Relaxed point defects in Al6Co2BeO12 (R-3m)

Each is one defect in a periodic cell, named by the atoms that it adds and removes. Nearby atoms may have rearranged, and its site needn't be the most stable one. Unless it was free, the lattice is the bulk crystal's, which may come from another functional.

One O vacancy (Al48Be8Co16O95), relaxed in r2SCAN+U:
167
Lattice="11.3738 0 0 -5.6869 -9.85 0 -19.9042 -11.4917 -13.6837" pbc="T T T"
Al -17.06 -21.337 -13.68
Al -15.639 -18.873 -13.677
Al -12.795 -18.873 -13.678
O -22.747 -19.695 -12.591
O -17.061 -19.695 -12.589
O -19.904 -19.488 -12.626
O -14.217 -19.48 -12.61
O -21.145 -17.337 -12.628
O -18.663 -17.337 -12.627
O -15.459 -17.333 -12.621
O -12.975 -17.333 -12.622
O -19.904 -14.766 -12.592
O -14.217 -14.77 -12.593
O -17.061 -14.56 -12.626
O -11.373 -14.56 -12.625
O -18.304 -12.409 -12.623
O -15.819 -12.411 -12.628
O -12.615 -12.412 -12.625
O -10.13 -12.409 -12.621
Be -19.904 -18.054 -11.803
Be -14.217 -18.038 -11.796
Co -17.067 -16.407 -11.802
Co -11.367 -16.408 -11.802
Be -17.06 -13.126 -11.799
Be -11.374 -13.127 -11.797
Co -14.217 -11.488 -11.791
Co -8.53 -11.482 -11.789
Al -14.217 -14.769 -10.811
Al -8.53 -14.759 -10.809
Al -11.382 -9.846 -10.808
Al -5.679 -9.846 -10.809
O -19.904 -18.056 -10.208
O -17.064 -18.011 -10.215
O -14.217 -18.016 -10.183
O -11.37 -18.011 -10.216
O -18.45 -15.606 -10.216
O -15.678 -15.611 -10.22
O -12.756 -15.611 -10.22
O -9.985 -15.606 -10.216
O -17.062 -13.125 -10.202
O -14.217 -13.089 -10.221
O -11.373 -13.125 -10.201
O -8.53 -13.073 -10.207
O -15.602 -10.693 -10.211
O -12.832 -10.693 -10.211
O -9.918 -10.665 -10.193
O -7.142 -10.665 -10.193
Al -18.489 -17.232 -9.199
Al -15.662 -17.214 -9.203
Al -12.773 -17.214 -9.203
Al -9.945 -17.232 -9.199
Al -17.064 -14.764 -9.189
Al -11.371 -14.764 -9.189
Al -15.628 -12.327 -9.183
Al -12.807 -12.327 -9.182
Al -9.953 -12.298 -9.183
Al -7.107 -12.298 -9.184
Al -14.217 -9.856 -9.193
Al -8.53 -9.825 -9.182
O -17.078 -16.409 -8.261
O -11.356 -16.409 -8.261
O -14.217 -11.492 -8.254
O -8.53 -11.463 -8.244
O -8.53 -16.614 -8.077
O -15.788 -13.888 -8.073
O -12.646 -13.888 -8.073
O -10.123 -13.845 -8.073
O -6.938 -13.845 -8.073
O -11.384 -11.692 -8.068
O -5.676 -11.692 -8.069
O -12.965 -8.928 -8.078
O -9.77 -8.859 -8.062
O -7.291 -8.86 -8.062
O -4.095 -8.929 -8.078
Co -14.217 -15.085 -7.509
Co -8.53 -14.774 -7.403
Co -11.367 -9.843 -7.407
Co -5.693 -9.843 -7.407
Al -11.392 -13.146 -6.841
Al -5.668 -13.146 -6.841
Al -8.53 -8.164 -6.819
Al -2.843 -8.208 -6.841
Co -8.53 -11.488 -6.261
Co -2.843 -11.502 -6.279
Co -5.696 -6.561 -6.283
Co 0.009 -6.561 -6.282
O -10.126 -12.414 -5.608
O -6.934 -12.414 -5.608
O -4.437 -12.413 -5.605
O -1.25 -12.413 -5.605
O -2.843 -9.653 -5.609
O -8.53 -9.641 -5.609
O -7.274 -7.486 -5.584
O -4.096 -7.486 -5.609
O -1.591 -7.486 -5.609
O 1.588 -7.486 -5.584
O -5.683 -4.729 -5.605
O -0.004 -4.729 -5.605
O 2.844 -4.943 -5.458
O -5.689 -9.849 -5.429
O 0.003 -9.85 -5.429
O -2.844 -4.925 -5.426
Al -5.685 -11.495 -4.49
Al -0.001 -11.495 -4.49
Al -7.108 -9.033 -4.48
Al -4.266 -9.03 -4.49
Al -1.421 -9.031 -4.49
Al 1.421 -9.033 -4.48
Al -2.844 -6.565 -4.489
Al 2.844 -6.557 -4.479
Al -4.266 -4.104 -4.487
Al -1.421 -4.104 -4.487
Al 1.431 -4.113 -4.507
Al 4.256 -4.113 -4.507
O -7.074 -10.652 -3.468
O -4.3 -10.651 -3.47
O -1.387 -10.651 -3.47
O 1.387 -10.652 -3.468
O -5.685 -8.251 -3.463
O -0.002 -8.252 -3.464
O -2.844 -8.208 -3.477
O 2.844 -8.21 -3.468
O -4.229 -5.726 -3.466
O -1.458 -5.726 -3.467
O 1.458 -5.723 -3.465
O 4.23 -5.723 -3.464
O -2.843 -3.324 -3.466
O 0.002 -3.285 -3.478
O 2.844 -3.329 -3.479
O 5.685 -3.285 -3.478
Al -8.53 -11.493 -2.869
Al -2.844 -11.496 -2.877
Al -5.687 -6.566 -2.869
Al 0 -6.566 -2.873
Co -5.686 -9.847 -1.888
Co -0.001 -9.847 -1.887
Be -2.846 -8.205 -1.881
Be 2.846 -8.205 -1.876
Co -2.843 -4.922 -1.889
Co 2.843 -4.921 -1.891
Be 0.002 -3.281 -1.884
Be 5.686 -3.281 -1.884
O -4.088 -8.92 -1.05
O -1.603 -8.921 -1.055
O 1.602 -8.922 -1.053
O -2.845 -6.77 -1.053
O 2.845 -6.77 -1.051
O 0 -6.563 -1.089
O 5.687 -6.563 -1.083
O -1.242 -3.995 -1.054
O 1.243 -3.995 -1.054
O 4.444 -3.996 -1.054
O 6.929 -3.996 -1.055
O 0 -1.844 -1.056
O 5.687 -1.845 -1.056
O 2.842 -1.639 -1.091
O 8.532 -1.637 -1.086
O 4.089 -8.92 -1.048
Al -2.844 -9.845 0.001
Al -1.421 -7.384 -0.001
Al 1.421 -7.383 0
Al 0 -4.919 -0.001
Al 5.687 -4.918 0
Al 1.421 -2.456 0
Al 4.265 -2.457 -0.001
Al 7.109 -2.457 0.001
Al 9.953 -2.456 0.001
